Relaxed crystal structures

HfMnB3 (Cmcm), relaxed in r2SCAN:
{"group": "Cmcm", "cell": {"a": 3.329, "b": 18.435, "c": 3.085}, "sites": [["Hf", "4c", 0, 0.0748, 0.25], ["Mn", "4c", 0, 0.7929, 0.25], ["B", "4c", 0, 0.3745, 0.25], ["B", "4c", 0, 0.4753, 0.25], ["B", "4c", 0, 0.6759, 0.25]]}

TiMnB3 (Cmcm), relaxed in r2SCAN:
{"group": "Cmcm", "cell": {"a": 3.144, "b": 18.06, "c": 2.998}, "sites": [["Ti", "4c", 0, 0.073, 0.25], ["Mn", "4c", 0, 0.7944, 0.25], ["B", "4c", 0, 0.3782, 0.25], ["B", "4c", 0, 0.4755, 0.25], ["B", "4c", 0, 0.6739, 0.25]]}

TiFeB3 (Cmcm), relaxed in r2SCAN:
{"group": "Cmcm", "cell": {"a": 3.132, "b": 17.866, "c": 2.992}, "sites": [["Ti", "4c", 0, 0.0742, 0.25], ["Fe", "4c", 0, 0.7941, 0.25], ["B", "4c", 0, 0.3769, 0.25], ["B", "4c", 0, 0.4753, 0.25], ["B", "4c", 0, 0.6754, 0.25]]}

NbFeB3 (Cmcm), relaxed in r2SCAN:
{"group": "Cmcm", "cell": {"a": 3.232, "b": 18.007, "c": 3.032}, "sites": [["Nb", "4c", 0, 0.0756, 0.25], ["Fe", "4c", 0, 0.7959, 0.25], ["B", "4c", 0, 0.3721, 0.25], ["B", "4c", 0, 0.4745, 0.25], ["B", "4c", 0, 0.6806, 0.25]]}

NbMnB3 (Cmcm), relaxed in r2SCAN:
{"group": "Cmcm", "cell": {"a": 3.209, "b": 18.317, "c": 3.054}, "sites": [["Nb", "4c", 0, 0.0738, 0.25], ["Mn", "4c", 0, 0.7941, 0.25], ["B", "4c", 0, 0.3747, 0.25], ["B", "4c", 0, 0.4752, 0.25], ["B", "4c", 0, 0.677, 0.25]]}
